Relaxed structures from a DFT study of the aqueous cleavage of the Si-O bond of Si(SiH3)3-OH (a cluster model of silicon) by F⁻; 3 further explicit waters

They can include metastable forms and fragments. Learned potentials proposed many of the starting structures.

The reactants' complex (1 F, 16 H, 4 O and 4 Si atoms, charge -1, singlet), relaxed in B3LYP-D4 in a continuum of water:
25
pbc="F F F"
Si -0.536 -0.296 2.915
Si 0.583 0.343 0.943
Si 2.628 1.337 1.531
Si 1.034 -1.592 -0.323
O -0.28 1.467 0.068
F -2.316 0.609 -1.103
O -3.229 -1.654 -0.172
O 0.884 1.886 -2.504
O -1.1 0.07 -3.34
H -1.83 -0.968 2.622
H -0.813 0.885 3.777
H 0.319 -1.243 3.683
H 2.418 2.55 2.367
H 3.398 1.733 0.322
H 3.442 0.366 2.311
H -0.22 -2.271 -0.749
H 1.818 -2.549 0.505
H 1.824 -1.276 -1.543
H -1.136 1.139 -0.381
H -2.462 -2.243 -0.136
H -2.866 -0.794 -0.519
H 0.586 1.891 -1.571
H 0.272 1.236 -2.915
H -0.815 -0.854 -3.295
H -1.603 0.229 -2.493

The products' complex (1 F, 16 H, 4 O and 4 Si atoms, charge -1, singlet), relaxed in B3LYP-D4 in a continuum of water:
25
pbc="F F F"
Si 1.617 -0.272 2.679
Si 0.22 -1.029 0.946
Si 1.149 -1.499 -1.159
Si -1.914 -1.865 1.47
O -1.796 0.828 -1.826
F 0.841 -2.739 1.394
O -0.349 0.642 0.426
O 1.482 2.364 -0.697
O -0.024 2.485 -3.119
H 1.354 -0.992 3.96
H 1.493 1.187 2.976
H 3.053 -0.517 2.353
H 0.976 -0.451 -2.204
H 0.566 -2.756 -1.715
H 2.616 -1.743 -1.036
H -2.308 -2.955 0.529
H -3.005 -0.847 1.418
H -1.954 -2.466 2.836
H -1.312 0.751 -0.957
H -0.802 1.141 1.122
H -2.653 1.223 -1.608
H 0.862 1.744 -0.241
H 1.06 2.491 -1.573
H -0.439 3.348 -3.266
H -0.732 1.927 -2.709

An intermediate (1 F, 16 H, 4 O and 4 Si atoms, charge -1, singlet), relaxed in B3LYP-D4 in a continuum of water:
25
pbc="F F F"
Si -1.639 -1.182 0.883
Si -1.028 0.563 -0.566
Si -1.098 2.787 0.196
Si -0.869 0.14 -2.873
O 0.774 0.321 -0.219
F -2.862 0.73 -0.85
O 1.637 0.506 2.333
O 2.733 -2.088 2.031
O 1.717 -2.173 -0.606
H -0.519 -1.861 1.594
H -2.381 -2.241 0.139
H -2.572 -0.683 1.935
H -1.818 3.681 -0.757
H -1.834 2.884 1.492
H 0.246 3.395 0.427
H -1.553 1.192 -3.68
H -1.534 -1.15 -3.226
H 0.531 0.048 -3.384
H 1.276 0.475 1.406
H 1.351 0.925 -0.711
H 0.856 0.527 2.906
H 2.377 -1.199 2.248
H 2.439 -2.222 1.103
H 2.39 -2.134 -1.301
H 1.379 -1.239 -0.522
